Relaxed structures from a DFT study of the reaction SiH4(g) → SiH3* + H* (dissociative adsorption) at the two atoms of one dimer (bare Si and bare Si) on otherwise Cl-covered Si(001)-2×1

They can include metastable forms and reference structures, such as a clean host or a free molecule. Learned potentials proposed many of the starting structures, and made any amorphous part.

A slab (Cl14H36Si113), relaxed in r2SCAN+rVV10 with the first 64 atoms held:
163
Lattice="15.3748 0 0 0 15.3748 0 0 0 27.5" pbc="T T F"
H 1.922 0.789 6
H 5.766 0.789 6
H 9.609 0.789 6
H 13.453 0.789 6
H 1.922 3.055 6
H 5.766 3.055 6
H 9.609 3.055 6
H 13.453 3.055 6
H 1.922 4.633 6
H 5.766 4.633 6
H 9.609 4.633 6
H 13.453 4.633 6
H 1.922 6.899 6
H 5.766 6.899 6
H 9.609 6.899 6
H 13.453 6.899 6
H 1.922 8.476 6
H 5.766 8.476 6
H 9.609 8.476 6
H 13.453 8.476 6
H 1.922 10.742 6
H 5.766 10.742 6
H 9.609 10.742 6
H 13.453 10.742 6
H 1.922 12.32 6
H 5.766 12.32 6
H 9.609 12.32 6
H 13.453 12.32 6
H 1.922 14.586 6
H 5.766 14.586 6
H 9.609 14.586 6
H 13.453 14.586 6
Si 1.922 1.922 6.968
Si 5.766 1.922 6.968
Si 9.609 1.922 6.968
Si 13.453 1.922 6.968
Si 1.922 5.766 6.968
Si 5.766 5.766 6.968
Si 9.609 5.766 6.968
Si 13.453 5.766 6.968
Si 1.922 9.609 6.968
Si 5.766 9.609 6.968
Si 9.609 9.609 6.968
Si 13.453 9.609 6.968
Si 1.922 13.453 6.968
Si 5.766 13.453 6.968
Si 9.609 13.453 6.968
Si 13.453 13.453 6.968
Si 0 1.922 8.327
Si 3.844 1.922 8.327
Si 7.687 1.922 8.327
Si 11.531 1.922 8.327
Si 0 5.766 8.327
Si 3.844 5.766 8.327
Si 7.687 5.766 8.327
Si 11.531 5.766 8.327
Si 0 9.609 8.327
Si 3.844 9.609 8.327
Si 7.687 9.609 8.327
Si 11.531 9.609 8.327
Si 0 13.453 8.327
Si 3.844 13.453 8.327
Si 7.687 13.453 8.327
Si 11.531 13.453 8.327
Si 3.876 0 9.684
Si 7.661 0 9.686
Si 11.562 0 9.685
Si 15.343 0 9.684
Si 3.874 3.844 9.685
Si 7.656 3.841 9.68
Si 11.564 3.842 9.683
Si 15.337 3.845 9.687
Si 3.873 7.687 9.683
Si 7.664 7.687 9.683
Si 11.566 7.687 9.684
Si 15.34 7.687 9.684
Si 3.874 11.53 9.685
Si 7.656 11.533 9.68
Si 11.564 11.532 9.683
Si 15.337 11.53 9.688
Si 1.922 0 10.963
Si 9.613 0 10.971
Si 1.919 3.844 10.963
Si 9.608 3.836 10.954
Si 1.92 7.687 10.961
Si 9.614 7.687 10.964
Si 1.919 11.531 10.963
Si 9.608 11.539 10.954
Si 5.768 0 11.119
Si 13.453 0 11.12
Si 5.769 3.844 11.118
Si 13.447 3.854 11.131
Si 5.769 7.687 11.11
Si 13.454 7.687 11.126
Si 5.769 11.531 11.119
Si 13.447 11.521 11.131
Si 1.922 1.922 12.285
Si 9.616 1.924 12.29
Si 1.917 5.766 12.285
Si 9.644 5.755 12.272
Si 1.917 9.608 12.284
Si 9.645 9.62 12.273
Si 1.922 13.453 12.286
Si 9.616 13.45 12.289
Si 5.768 1.923 12.517
Si 13.451 1.923 12.516
Si 5.77 5.773 12.511
Si 13.425 5.775 12.537
Si 5.77 9.602 12.511
Si 13.425 9.6 12.537
Si 5.768 13.452 12.517
Si 13.451 13.451 12.516
Si 7.799 5.752 13.744
Si 7.799 9.623 13.744
Si 0.092 1.922 13.766
Si 3.752 1.922 13.766
Si 7.784 1.922 13.768
Si 11.443 1.932 13.778
Si 0.086 5.77 13.766
Si 3.753 5.764 13.759
Si 11.414 5.857 13.805
Si 11.414 9.518 13.806
Si 0.086 9.604 13.766
Si 3.753 9.611 13.759
Si 11.443 13.443 13.777
Si 0.092 13.452 13.766
Si 3.752 13.453 13.766
Si 7.784 13.453 13.768
Si 8.703 7.687 14.733
Si 0.712 0 14.978
Si 3.131 0 14.979
Si 8.407 0 14.981
Si 10.826 0 14.981
Si 0.709 3.847 14.975
Si 3.128 3.845 14.975
Si 8.426 3.846 14.964
Si 10.845 3.881 14.966
Si 0.72 7.687 14.984
Si 3.142 7.687 14.968
Si 0.71 11.528 14.975
Si 3.129 11.53 14.975
Si 8.425 11.529 14.964
Si 10.844 11.493 14.966
Si 11.016 7.687 15.29
H 7.796 7.684 16.247
Cl 0.011 -0.001 16.915
Cl 3.837 0 16.915
Cl 7.703 0 16.919
Cl 11.522 0 16.921
Cl 0.011 3.841 16.914
Cl 3.828 3.849 16.916
Cl 7.67 3.902 16.894
Cl 11.504 3.89 16.925
Cl 0.014 7.686 16.921
Cl 3.919 7.688 16.887
Cl 0.011 11.532 16.914
Cl 3.828 11.527 16.916
Cl 7.668 11.474 16.893
Cl 11.503 11.485 16.926
Si 8.371 7.694 17.706
H 9.153 8.933 17.834
H 9.147 6.453 17.85
H 7.107 7.702 18.476

A slab (Cl14H36Si113), relaxed in r2SCAN+rVV10 with the first 64 atoms held:
163
Lattice="15.3748 0 0 0 15.3748 0 0 0 27.5" pbc="T T F"
H 1.922 0.789 6
H 5.766 0.789 6
H 9.609 0.789 6
H 13.453 0.789 6
H 1.922 3.055 6
H 5.766 3.055 6
H 9.609 3.055 6
H 13.453 3.055 6
H 1.922 4.633 6
H 5.766 4.633 6
H 9.609 4.633 6
H 13.453 4.633 6
H 1.922 6.899 6
H 5.766 6.899 6
H 9.609 6.899 6
H 13.453 6.899 6
H 1.922 8.476 6
H 5.766 8.476 6
H 9.609 8.476 6
H 13.453 8.476 6
H 1.922 10.742 6
H 5.766 10.742 6
H 9.609 10.742 6
H 13.453 10.742 6
H 1.922 12.32 6
H 5.766 12.32 6
H 9.609 12.32 6
H 13.453 12.32 6
H 1.922 14.586 6
H 5.766 14.586 6
H 9.609 14.586 6
H 13.453 14.586 6
Si 1.922 1.922 6.968
Si 5.766 1.922 6.968
Si 9.609 1.922 6.968
Si 13.453 1.922 6.968
Si 1.922 5.766 6.968
Si 5.766 5.766 6.968
Si 9.609 5.766 6.968
Si 13.453 5.766 6.968
Si 1.922 9.609 6.968
Si 5.766 9.609 6.968
Si 9.609 9.609 6.968
Si 13.453 9.609 6.968
Si 1.922 13.453 6.968
Si 5.766 13.453 6.968
Si 9.609 13.453 6.968
Si 13.453 13.453 6.968
Si 0 1.922 8.327
Si 3.844 1.922 8.327
Si 7.687 1.922 8.327
Si 11.531 1.922 8.327
Si 0 5.766 8.327
Si 3.844 5.766 8.327
Si 7.687 5.766 8.327
Si 11.531 5.766 8.327
Si 0 9.609 8.327
Si 3.844 9.609 8.327
Si 7.687 9.609 8.327
Si 11.531 9.609 8.327
Si 0 13.453 8.327
Si 3.844 13.453 8.327
Si 7.687 13.453 8.327
Si 11.531 13.453 8.327
Si 3.875 0 9.684
Si 7.656 0 9.685
Si 11.558 0 9.686
Si 15.343 0 9.685
Si 3.881 3.845 9.688
Si 7.655 3.842 9.683
Si 11.563 3.841 9.68
Si 15.345 3.844 9.685
Si 3.878 7.687 9.685
Si 7.652 7.687 9.683
Si 11.554 7.687 9.683
Si 15.346 7.687 9.683
Si 3.881 11.53 9.687
Si 7.655 11.532 9.683
Si 11.563 11.533 9.68
Si 15.345 11.53 9.685
Si 1.921 0 10.963
Si 9.606 0 10.971
Si 1.925 3.844 10.963
Si 9.611 3.836 10.953
Si 1.924 7.687 10.961
Si 9.603 7.687 10.964
Si 1.925 11.531 10.963
Si 9.612 11.538 10.954
Si 5.766 0 11.12
Si 13.45 0 11.119
Si 13.449 3.844 11.118
Si 5.771 3.854 11.131
Si 5.764 7.687 11.126
Si 13.449 7.688 11.11
Si 5.772 11.521 11.13
Si 13.45 11.531 11.119
Si 1.922 1.922 12.286
Si 9.602 1.924 12.289
Si 1.926 5.766 12.285
Si 9.572 5.755 12.272
Si 1.926 9.609 12.284
Si 9.573 9.62 12.273
Si 9.602 13.45 12.289
Si 1.922 13.453 12.286
Si 5.768 1.924 12.516
Si 13.45 1.923 12.517
Si 5.792 5.775 12.536
Si 13.448 5.772 12.511
Si 5.792 9.6 12.536
Si 13.448 9.602 12.512
Si 5.768 13.451 12.516
Si 13.45 13.452 12.517
Si 11.418 5.751 13.742
Si 11.419 9.623 13.745
Si 0.091 1.922 13.767
Si 3.752 1.922 13.766
Si 7.776 1.932 13.777
Si 11.434 1.922 13.768
Si 0.09 5.764 13.76
Si 3.758 5.771 13.766
Si 7.803 5.858 13.806
Si 7.803 9.517 13.805
Si 0.091 9.611 13.76
Si 3.758 9.604 13.766
Si 7.776 13.443 13.778
Si 0.092 13.453 13.766
Si 3.752 13.453 13.766
Si 11.435 13.453 13.769
Si 10.515 7.687 14.73
Si 0.713 0 14.979
Si 3.132 0 14.979
Si 8.392 0 14.981
Si 10.811 0 14.981
Si 0.715 3.845 14.976
Si 3.134 3.847 14.975
Si 10.792 3.846 14.963
Si 8.373 3.882 14.965
Si 0.702 7.688 14.969
Si 3.125 7.687 14.984
Si 0.715 11.53 14.975
Si 3.134 11.528 14.975
Si 8.373 11.493 14.966
Si 10.792 11.529 14.965
Si 8.202 7.688 15.289
H 11.42 7.678 16.244
Cl 0.008 -0.001 16.916
Cl 3.832 0 16.916
Cl 7.696 0 16.921
Cl 11.515 0.002 16.919
Cl 0.016 3.848 16.916
Cl 3.831 3.843 16.914
Cl 7.716 3.889 16.926
Cl 11.55 3.905 16.892
Cl 3.831 7.688 16.921
Cl 15.301 7.687 16.889
Cl 0.015 11.526 16.915
Cl 3.832 11.533 16.914
Cl 7.714 11.485 16.926
Cl 11.547 11.476 16.895
Si 10.846 7.671 17.704
H 10.05 6.441 17.831
H 10.083 8.921 17.85
H 12.109 7.648 18.476

A slab (Cl14H36Si113), relaxed in r2SCAN+rVV10 with the first 64 atoms held:
163
Lattice="15.3748 0 0 0 15.3748 0 0 0 27.5" pbc="T T F"
H 1.922 0.789 6
H 5.766 0.789 6
H 9.609 0.789 6
H 13.453 0.789 6
H 1.922 3.055 6
H 5.766 3.055 6
H 9.609 3.055 6
H 13.453 3.055 6
H 1.922 4.633 6
H 5.766 4.633 6
H 9.609 4.633 6
H 13.453 4.633 6
H 1.922 6.899 6
H 5.766 6.899 6
H 9.609 6.899 6
H 13.453 6.899 6
H 1.922 8.476 6
H 5.766 8.476 6
H 9.609 8.476 6
H 13.453 8.476 6
H 1.922 10.742 6
H 5.766 10.742 6
H 9.609 10.742 6
H 13.453 10.742 6
H 1.922 12.32 6
H 5.766 12.32 6
H 9.609 12.32 6
H 13.453 12.32 6
H 1.922 14.586 6
H 5.766 14.586 6
H 9.609 14.586 6
H 13.453 14.586 6
Si 1.922 1.922 6.968
Si 5.766 1.922 6.968
Si 9.609 1.922 6.968
Si 13.453 1.922 6.968
Si 1.922 5.766 6.968
Si 5.766 5.766 6.968
Si 9.609 5.766 6.968
Si 13.453 5.766 6.968
Si 1.922 9.609 6.968
Si 5.766 9.609 6.968
Si 9.609 9.609 6.968
Si 13.453 9.609 6.968
Si 1.922 13.453 6.968
Si 5.766 13.453 6.968
Si 9.609 13.453 6.968
Si 13.453 13.453 6.968
Si 0 1.922 8.327
Si 3.844 1.922 8.327
Si 7.687 1.922 8.327
Si 11.531 1.922 8.327
Si 0 5.766 8.327
Si 3.844 5.766 8.327
Si 7.687 5.766 8.327
Si 11.531 5.766 8.327
Si 0 9.609 8.327
Si 3.844 9.609 8.327
Si 7.687 9.609 8.327
Si 11.531 9.609 8.327
Si 0 13.453 8.327
Si 3.844 13.453 8.327
Si 7.687 13.453 8.327
Si 11.531 13.453 8.327
Si 3.875 0 9.684
Si 7.657 0 9.685
Si 11.558 0 9.686
Si 15.343 0 9.685
Si 3.881 3.845 9.688
Si 7.654 3.842 9.682
Si 11.563 3.841 9.68
Si 15.345 3.844 9.685
Si 3.878 7.687 9.684
Si 7.652 7.688 9.683
Si 11.554 7.687 9.683
Si 15.345 7.688 9.683
Si 3.881 11.529 9.688
Si 7.656 11.532 9.683
Si 11.563 11.534 9.68
Si 15.345 11.53 9.686
Si 1.921 0 10.963
Si 9.606 0 10.971
Si 1.924 3.844 10.963
Si 9.61 3.835 10.953
Si 1.923 7.688 10.961
Si 9.603 7.688 10.964
Si 1.925 11.531 10.963
Si 9.612 11.538 10.955
Si 5.766 0 11.12
Si 13.45 0 11.119
Si 13.45 3.844 11.118
Si 5.771 3.853 11.13
Si 5.764 7.688 11.125
Si 13.449 7.688 11.11
Si 5.772 11.521 11.131
Si 13.45 11.531 11.119
Si 1.921 1.922 12.286
Si 9.602 1.925 12.29
Si 1.925 5.766 12.284
Si 9.569 5.754 12.27
Si 1.926 9.609 12.284
Si 9.575 9.62 12.276
Si 1.922 13.453 12.286
Si 9.602 13.451 12.289
Si 5.767 1.923 12.516
Si 13.451 1.923 12.517
Si 5.791 5.775 12.536
Si 13.448 5.773 12.51
Si 5.792 9.6 12.537
Si 13.448 9.603 12.512
Si 5.767 13.451 12.516
Si 13.45 13.452 12.518
Si 11.416 5.749 13.736
Si 11.42 9.624 13.748
Si 0.092 1.922 13.767
Si 3.751 1.922 13.766
Si 7.775 1.932 13.778
Si 11.435 1.922 13.769
Si 0.09 5.764 13.759
Si 3.757 5.77 13.765
Si 7.802 5.858 13.806
Si 7.803 9.518 13.806
Si 0.091 9.612 13.759
Si 3.757 9.605 13.766
Si 7.776 13.444 13.778
Si 0.092 13.454 13.767
Si 3.752 13.453 13.766
Si 11.434 13.453 13.769
Si 10.513 7.684 14.729
Si 0.713 0 14.979
Si 3.132 0 14.979
Si 8.392 0 14.982
Si 10.811 0 14.982
Si 0.715 3.845 14.976
Si 3.134 3.847 14.975
Si 10.791 3.847 14.962
Si 8.372 3.882 14.965
Si 0.701 7.688 14.967
Si 3.124 7.687 14.983
Si 0.715 11.531 14.976
Si 3.134 11.528 14.975
Si 8.372 11.494 14.966
Si 10.791 11.531 14.967
Si 8.199 7.688 15.294
H 11.429 7.653 16.222
Cl 0.008 0 16.916
Cl 3.833 0 16.916
Cl 7.698 0.001 16.922
Cl 11.514 0.006 16.92
Cl 0.016 3.848 16.916
Cl 3.834 3.842 16.912
Cl 7.717 3.89 16.927
Cl 11.548 3.918 16.892
Cl 3.833 7.687 16.919
Cl 15.297 7.687 16.886
Cl 0.016 11.527 16.916
Cl 3.831 11.533 16.914
Cl 7.713 11.486 16.926
Cl 11.546 11.487 16.897
Si 10.852 7.637 17.682
H 10.023 6.428 17.799
H 10.125 8.905 17.846
H 12.12 7.57 18.444
